Relaxed structures: Ni3Pt4Cu

A uniaxial stress strained Ni3Pt4Cu along [001]. Positive strain is tensile. The atoms and the rest of the lattice relaxed, so that the only stress is the imposed one.

Ni3Pt4Cu (P4/mmm), spin-polarized, relaxed in PBEsol (VASP):
{"group": "P4/mmm", "cell": {"a": 2.694, "c": 14.269}, "sites": [["Cu", "1b", 0, 0, 0.5], ["Ni", "1a", 0, 0, 0], ["Ni", "2g", 0, 0, 0.2484], ["Pt", "2h", 0.5, 0.5, 0.1244], ["Pt", "2h", 0.5, 0.5, 0.3715]]}

Ni3Pt4Cu (P4/mmm), spin-polarized, relaxed in GAM (VASP):
{"group": "P4/mmm", "cell": {"a": 2.762, "c": 14.377}, "sites": [["Cu", "1b", 0, 0, 0.5], ["Ni", "1a", 0, 0, 0], ["Ni", "2g", 0, 0, 0.2478], ["Pt", "2h", 0.5, 0.5, 0.1242], ["Pt", "2h", 0.5, 0.5, 0.3709]]}

Ni3Pt4Cu (P4/mmm), spin-polarized, relaxed in LDA (our DFT code):
{"group": "P4/mmm", "cell": {"a": 2.675, "c": 14.096}, "sites": [["Cu", "1b", 0, 0, 0.5], ["Ni", "1a", 0, 0, 0], ["Ni", "2g", 0, 0, 0.2484], ["Pt", "2h", 0.5, 0.5, 0.1243], ["Pt", "2h", 0.5, 0.5, 0.3717]]}

Ni3Pt4Cu (P4/mmm), spin-polarized, relaxed in HSE06 (our DFT code) (doubtful):
{"group": "P4/mmm", "cell": {"a": 2.748, "c": 14.404}, "sites": [["Cu", "1b", 0, 0, 0.5], ["Ni", "1a", 0, 0, 0], ["Ni", "2g", 0, 0, 0.2501], ["Pt", "2h", 0.5, 0.5, 0.1246], ["Pt", "2h", 0.5, 0.5, 0.3735]]}

Ni3Pt4Cu (P4/mmm), +1% uniaxial strain along [001], spin-polarized, relaxed in PBEsol (VASP):
{"group": "P4/mmm", "cell": {"a": 2.684, "c": 14.412}, "sites": [["Cu", "1b", 0, 0, 0.5], ["Ni", "1a", 0, 0, 0], ["Ni", "2g", 0, 0, 0.2483], ["Pt", "2h", 0.5, 0.5, 0.1244], ["Pt", "2h", 0.5, 0.5, 0.3714]]}

Ni3Pt4Cu (P4/mmm), +1% uniaxial strain along [001], spin-polarized, relaxed in LDA (our DFT code):
{"group": "P4/mmm", "cell": {"a": 2.665, "c": 14.237}, "sites": [["Cu", "1b", 0, 0, 0.5], ["Ni", "1a", 0, 0, 0], ["Ni", "2g", 0, 0, 0.2483], ["Pt", "2h", 0.5, 0.5, 0.1243], ["Pt", "2h", 0.5, 0.5, 0.3716]]}

Ni3Pt4Cu (P4/mmm), +1% uniaxial strain along [001], spin-polarized, relaxed in r2SCAN (our DFT code) (doubtful):
{"group": "P4/mmm", "cell": {"a": 2.714, "c": 14.399}, "sites": [["Cu", "1b", 0, 0, 0.5], ["Ni", "1a", 0, 0, 0], ["Ni", "2g", 0, 0, 0.2489], ["Pt", "2h", 0.5, 0.5, 0.1246], ["Pt", "2h", 0.5, 0.5, 0.3716]]}

Ni3Pt4Cu (P4/mmm), +1% uniaxial strain along [001], spin-polarized, relaxed in HSE06 (our DFT code) (doubtful):
{"group": "P4/mmm", "cell": {"a": 2.738, "c": 14.549}, "sites": [["Cu", "1b", 0, 0, 0.5], ["Ni", "1a", 0, 0, 0], ["Ni", "2g", 0, 0, 0.2499], ["Pt", "2h", 0.5, 0.5, 0.1245], ["Pt", "2h", 0.5, 0.5, 0.3733]]}

Ni3Pt4Cu (P4/mmm), +2% uniaxial strain along [001], spin-polarized, relaxed in PBEsol (VASP):
{"group": "P4/mmm", "cell": {"a": 2.675, "c": 14.555}, "sites": [["Cu", "1b", 0, 0, 0.5], ["Ni", "1a", 0, 0, 0], ["Ni", "2g", 0, 0, 0.2481], ["Pt", "2h", 0.5, 0.5, 0.1243], ["Pt", "2h", 0.5, 0.5, 0.3712]]}

Ni3Pt4Cu (P4/mmm), +2% uniaxial strain along [001], spin-polarized, relaxed in LDA (our DFT code):
{"group": "P4/mmm", "cell": {"a": 2.656, "c": 14.378}, "sites": [["Cu", "1b", 0, 0, 0.5], ["Ni", "1a", 0, 0, 0], ["Ni", "2g", 0, 0, 0.2482], ["Pt", "2h", 0.5, 0.5, 0.1242], ["Pt", "2h", 0.5, 0.5, 0.3715]]}

Ni3Pt4Cu (P4/mmm), +2% uniaxial strain along [001], spin-polarized, relaxed in r2SCAN (our DFT code) (doubtful):
{"group": "P4/mmm", "cell": {"a": 2.704, "c": 14.542}, "sites": [["Cu", "1b", 0, 0, 0.5], ["Ni", "1a", 0, 0, 0], ["Ni", "2g", 0, 0, 0.2488], ["Pt", "2h", 0.5, 0.5, 0.1245], ["Pt", "2h", 0.5, 0.5, 0.3714]]}

Ni3Pt4Cu (P4/mmm), +2% uniaxial strain along [001], spin-polarized, relaxed in HSE06 (our DFT code) (doubtful):
{"group": "P4/mmm", "cell": {"a": 2.728, "c": 14.694}, "sites": [["Cu", "1b", 0, 0, 0.5], ["Ni", "1a", 0, 0, 0], ["Ni", "2g", 0, 0, 0.2496], ["Pt", "2h", 0.5, 0.5, 0.1244], ["Pt", "2h", 0.5, 0.5, 0.3731]]}

Ni3Pt4Cu (P4/mmm), +3% uniaxial strain along [001], spin-polarized, relaxed in PBEsol (VASP):
{"group": "P4/mmm", "cell": {"a": 2.667, "c": 14.698}, "sites": [["Cu", "1b", 0, 0, 0.5], ["Ni", "1a", 0, 0, 0], ["Ni", "2g", 0, 0, 0.248], ["Pt", "2h", 0.5, 0.5, 0.1242], ["Pt", "2h", 0.5, 0.5, 0.3711]]}

Ni3Pt4Cu (P4/mmm), +3% uniaxial strain along [001], spin-polarized, relaxed in GAM (VASP):
{"group": "P4/mmm", "cell": {"a": 2.733, "c": 14.808}, "sites": [["Cu", "1b", 0, 0, 0.5], ["Ni", "1a", 0, 0, 0], ["Ni", "2g", 0, 0, 0.2473], ["Pt", "2h", 0.5, 0.5, 0.124], ["Pt", "2h", 0.5, 0.5, 0.3705]]}

Ni3Pt4Cu (P4/mmm), +3% uniaxial strain along [001], spin-polarized, relaxed in LDA (our DFT code):
{"group": "P4/mmm", "cell": {"a": 2.648, "c": 14.519}, "sites": [["Cu", "1b", 0, 0, 0.5], ["Ni", "1a", 0, 0, 0], ["Ni", "2g", 0, 0, 0.2481], ["Pt", "2h", 0.5, 0.5, 0.1242], ["Pt", "2h", 0.5, 0.5, 0.3713]]}

Ni3Pt4Cu (P4/mmm), +3% uniaxial strain along [001], spin-polarized, relaxed in r2SCAN (our DFT code) (doubtful):
{"group": "P4/mmm", "cell": {"a": 2.695, "c": 14.685}, "sites": [["Cu", "1b", 0, 0, 0.5], ["Ni", "1a", 0, 0, 0], ["Ni", "2g", 0, 0, 0.2487], ["Pt", "2h", 0.5, 0.5, 0.1245], ["Pt", "2h", 0.5, 0.5, 0.3713]]}

Ni3Pt4Cu (P4/mmm), +3% uniaxial strain along [001], spin-polarized, relaxed in HSE06 (our DFT code) (doubtful):
{"group": "P4/mmm", "cell": {"a": 2.718, "c": 14.838}, "sites": [["Cu", "1b", 0, 0, 0.5], ["Ni", "1a", 0, 0, 0], ["Ni", "2g", 0, 0, 0.2493], ["Pt", "2h", 0.5, 0.5, 0.1244], ["Pt", "2h", 0.5, 0.5, 0.3729]]}

Ni3Pt4Cu (P4/mmm), +3% uniaxial strain along [001], other dimensions held, spin-polarized, relaxed in PBEsol (VASP):
{"group": "P4/mmm", "cell": {"a": 2.694, "c": 14.698}, "sites": [["Cu", "1b", 0, 0, 0.5], ["Ni", "1a", 0, 0, 0], ["Ni", "2g", 0, 0, 0.248], ["Pt", "2h", 0.5, 0.5, 0.1242], ["Pt", "2h", 0.5, 0.5, 0.3709]]}

Ni3Pt4Cu (P4/mmm), +3% uniaxial strain along [001], other dimensions held, spin-polarized, relaxed in LDA (our DFT code):
{"group": "P4/mmm", "cell": {"a": 2.675, "c": 14.519}, "sites": [["Cu", "1b", 0, 0, 0.5], ["Ni", "1a", 0, 0, 0], ["Ni", "2g", 0, 0, 0.2481], ["Pt", "2h", 0.5, 0.5, 0.1242], ["Pt", "2h", 0.5, 0.5, 0.3712]]}

Ni3Pt4Cu (P4/mmm), +3% uniaxial strain along [001], other dimensions held, spin-polarized, relaxed in r2SCAN (our DFT code) (doubtful):
{"group": "P4/mmm", "cell": {"a": 2.724, "c": 14.685}, "sites": [["Cu", "1b", 0, 0, 0.5], ["Ni", "1a", 0, 0, 0], ["Ni", "2g", 0, 0, 0.2487], ["Pt", "2h", 0.5, 0.5, 0.1244], ["Pt", "2h", 0.5, 0.5, 0.3711]]}

Ni3Pt4Cu (P4/mmm), +3% uniaxial strain along [001], other dimensions held, spin-polarized, relaxed in HSE06 (our DFT code) (doubtful):
{"group": "P4/mmm", "cell": {"a": 2.748, "c": 14.838}, "sites": [["Cu", "1b", 0, 0, 0.5], ["Ni", "1a", 0, 0, 0], ["Ni", "2g", 0, 0, 0.2494], ["Pt", "2h", 0.5, 0.5, 0.1243], ["Pt", "2h", 0.5, 0.5, 0.3727]]}
